Relaxed crystal structures

LiAgIn2Se4 (I-4), relaxed in r2SCAN:
{"group": "I-4", "cell": {"a": 6.076, "c": 11.793}, "sites": [["Li", "2a", 0, 0, 0], ["Ag", "2c", 0, 0.5, 0.25], ["In", "2b", 0, 0, 0.5], ["In", "2d", 0, 0.5, 0.75], ["Se", "8g", 0.2492, 0.2571, 0.6215]]}

LiAuIn2Te4 (I-4), relaxed in r2SCAN:
{"group": "I-4", "cell": {"a": 6.46, "c": 12.75}, "sites": [["Li", "2a", 0, 0, 0], ["Au", "2c", 0, 0.5, 0.25], ["In", "2b", 0, 0, 0.5], ["In", "2d", 0, 0.5, 0.75], ["Te", "8g", 0.2589, 0.2501, 0.6248]]}

LiAgIn2Po4 (I-4), relaxed in r2SCAN:
{"group": "I-4", "cell": {"a": 6.704, "c": 13.136}, "sites": [["Li", "2a", 0, 0, 0], ["Ag", "2c", 0, 0.5, 0.25], ["In", "2b", 0, 0, 0.5], ["In", "2d", 0, 0.5, 0.75], ["Po", "8g", 0.2565, 0.2526, 0.6237]]}

LiAgIn2Te4 (P-42c), relaxed in r2SCAN:
{"group": "P-42c", "cell": {"a": 6.501, "c": 12.754}, "sites": [["Ag", "2e", 0, 0, 0], ["In", "2f", 0.5, 0.5, 0], ["Li", "2b", 0.5, 0, 0.25], ["In", "2d", 0, 0.5, 0.25], ["Te", "8n", 0.2507, 0.2441, 0.126]]}
